Relaxed crystal structures

SmB3O6 (C2/c), relaxed in HSE06:
{"group": "C2/c", "cell": {"a": 9.759, "b": 8.07, "c": 6.305, "beta": 126.76}, "sites": [["Sm", "4e", 0, 0.2038, 0.25], ["B", "4e", 0, 0.7774, 0.25], ["B", "8f", 0.2274, 0.4341, 0.088], ["O", "8f", 0.104, 0.1139, 0.7087], ["O", "8f", 0.1015, 0.3154, 0.9942], ["O", "8f", 0.2045, 0.4101, 0.5067]]}

BiB3O6 (C2), relaxed in HSEsol:
{"group": "C2", "cell": {"a": 6.985, "b": 5.153, "c": 6.51, "beta": 105.28}, "sites": [["Bi", "2a", 0, 0, 0], ["B", "2b", 0, 0.7293, 0.5], ["B", "4c", 0.2493, 0.5692, 0.305], ["O", "4c", 0.0922, 0.9001, 0.6834], ["O", "4c", 0.1506, 0.5669, 0.4546], ["O", "4c", 0.2085, 0.7091, 0.1213]]}

ZnPt3O6 (Cmmm), relaxed in HSE06:
{"group": "Cmmm", "cell": {"a": 7.1, "b": 9.915, "c": 3.147}, "sites": [["Zn", "2a", 0, 0, 0], ["Pt", "2b", 0.5, 0, 0], ["Pt", "4f", 0.25, 0.25, 0.5], ["O", "4j", 0, 0.1519, 0.5], ["O", "8p", 0.2096, 0.3709, 0]]}

Cd3TeO6 (P21/c), relaxed in HSE06:
{"group": "P2_1/c", "cell": {"a": 5.502, "b": 5.639, "c": 9.8, "beta": 124.29}, "sites": [["Cd", "2a", 0, 0, 0], ["Cd", "4e", 0.2295, 0.0432, 0.7401], ["Te", "2d", 0.5, 0, 0.5], ["O", "4e", 0.1627, 0.1752, 0.4522], ["O", "4e", 0.2534, 0.722, 0.4178], ["O", "4e", 0.3984, 0.0762, 0.2807]]}

Sm3AuO6 (P-1), relaxed in HSE06:
{"group": "P-1", "cell": {"a": 3.712, "b": 5.616, "c": 7.092, "alpha": 90.59, "beta": 102.68, "gamma": 91.09}, "sites": [["Sm", "1a", 0, 0, 0], ["Sm", "2i", 0.3916, 0.4705, 0.734], ["Au", "1b", 0, 0, 0.5], ["O", "2i", 0.1239, 0.7952, 0.2945], ["O", "2i", 0.1538, 0.3007, 0.386], ["O", "2i", 0.4829, 0.7437, 0.9782]]}
